Relaxed structures: I4/mmm WSi2(001) on Pm-3m LaZn(110)

6 cells of WSi2(001) on 3 of LaZn(110), with [100] along [1-11]; the film is strained by +1.0% and −4.8% in the plane and +0.8% along its normal. The learned potential PET-MAD placed the film on the substrate, for up to three pairs of terminations. DFT then relaxed up to 6 Å on each side of the interface, with the rest of the substrate held and the rest of the film rigid, and the same atoms of each slab alone.

The interface (15 La, 36 Si, 18 W and 15 Zn atoms), relaxed in r2SCAN+rVV10:
84
Lattice="3.7364 5.2841 0 -7.4728 5.2841 0 0 0 38.4" pbc="T T F"
La -3.737 5.269 7.624
La -0.001 5.269 7.624
La -3.737 10.553 7.624
Zn -1.864 2.626 7.756
Zn -5.6 7.91 7.756
Zn -1.864 7.91 7.756
Zn -5.599 5.289 10.134
Zn -1.863 5.289 10.134
Zn 1.873 5.289 10.134
La -3.735 2.642 10.307
La 0.002 2.642 10.307
La -3.735 7.926 10.307
La 0 0 12.86
Zn -1.868 2.642 12.86
Zn 1.868 2.642 12.86
La -3.736 5.284 12.86
La 0 5.284 12.86
Zn -1.868 7.926 12.86
Zn -5.601 5.232 15.376
Zn -1.927 5.235 15.43
Zn 1.926 5.242 15.442
La -0.072 2.67 15.531
La -0.029 7.806 15.496
La -3.753 7.892 15.575
La -3.945 4.82 18.109
La -7.152 5.702 18.11
La 0.061 5.272 18.223
Zn -2.337 7.539 18.504
Zn -5.077 8.295 18.5
Zn -1.816 2.625 18.689
Si 0.356 2.983 20.255
Si -2.054 4.77 20.335
Si 2.169 5.791 20.337
Si -4.681 6.619 20.307
Si -0.246 7.573 20.254
Si -2.669 9.222 20.312
W 0.057 5.279 21.65
W -6.816 6.142 21.65
W -2.432 7.042 21.616
W -4.927 8.801 21.614
W -1.812 2.638 21.707
W -4.275 4.417 21.652
Si 0.375 3.075 22.926
Si -2.121 4.843 22.936
Si 2.238 5.716 22.936
Si -4.615 6.614 22.917
Si -0.26 7.483 22.926
Si -2.743 9.229 22.917
Si -4.302 4.4 24.248
Si 0.059 5.279 24.247
Si -6.79 6.158 24.248
Si -2.431 7.042 24.244
Si -4.926 8.8 24.242
Si -1.81 2.637 24.256
W 0.37 3.077 25.576
W -2.121 4.838 25.576
W 2.238 5.719 25.576
W -4.612 6.6 25.576
W -0.253 7.481 25.576
W -2.744 9.242 25.576
Si -1.808 2.635 26.88
Si -4.299 4.396 26.88
Si 0.06 5.277 26.88
Si -6.79 6.158 26.88
Si -2.43 7.038 26.88
Si -4.921 8.8 26.88
Si 0.374 3.071 28.198
Si -2.117 4.833 28.198
Si 2.242 5.713 28.198
Si -4.608 6.594 28.198
Si -0.249 7.475 28.198
Si -2.74 9.236 28.198
W -1.808 2.632 29.443
W -4.299 4.393 29.443
W 0.06 5.274 29.443
W -6.79 6.155 29.443
W -2.431 7.035 29.443
W -4.921 8.796 29.443
Si 0.376 3.072 30.775
Si -2.115 4.833 30.775
Si 2.244 5.714 30.775
Si -4.606 6.595 30.775
Si -0.247 7.476 30.775
Si -2.737 9.237 30.775

The strained slab of I4/mmm WSi2(001) alone (36 Si and 18 W atoms), relaxed in r2SCAN+rVV10:
54
Lattice="3.7364 5.2841 0 -7.4728 5.2841 0 0 0 24" pbc="T T F"
Si 0.659 3.003 6.796
Si -1.832 4.764 6.796
Si 2.527 5.645 6.796
Si -4.323 6.525 6.796
Si 0.036 7.406 6.796
Si -2.455 9.168 6.796
W -1.521 2.562 8.097
W -4.012 4.324 8.097
W 0.347 5.205 8.096
W -6.503 6.085 8.096
W -2.144 6.966 8.097
W -4.635 8.727 8.097
Si 0.659 3.003 9.365
Si -1.832 4.764 9.365
Si 2.527 5.645 9.365
Si -4.323 6.526 9.365
Si 0.036 7.406 9.365
Si -2.455 9.168 9.365
Si -1.522 2.563 10.685
Si -4.013 4.325 10.685
Si 0.346 5.205 10.685
Si -6.504 6.086 10.685
Si -2.145 6.967 10.685
Si -4.636 8.728 10.685
W 0.657 3.004 12
W -1.834 4.765 12
W 2.525 5.646 12
W -4.325 6.527 12
W 0.034 7.407 12
W -2.457 9.169 12
Si -1.52 2.562 13.304
Si -4.011 4.323 13.304
Si 0.348 5.204 13.304
Si -6.502 6.085 13.304
Si -2.143 6.965 13.304
Si -4.634 8.727 13.304
Si 0.661 2.998 14.622
Si -1.83 4.76 14.622
Si 2.529 5.64 14.622
Si -4.321 6.521 14.622
Si 0.038 7.402 14.622
Si -2.453 9.163 14.622
W -1.521 2.559 15.867
W -4.011 4.32 15.867
W 0.348 5.201 15.867
W -6.502 6.081 15.867
W -2.143 6.962 15.867
W -4.634 8.723 15.867
Si 0.663 2.999 17.199
Si -1.827 4.76 17.199
Si 2.532 5.641 17.199
Si -4.318 6.522 17.199
Si 0.041 7.402 17.199
Si -2.45 9.164 17.199
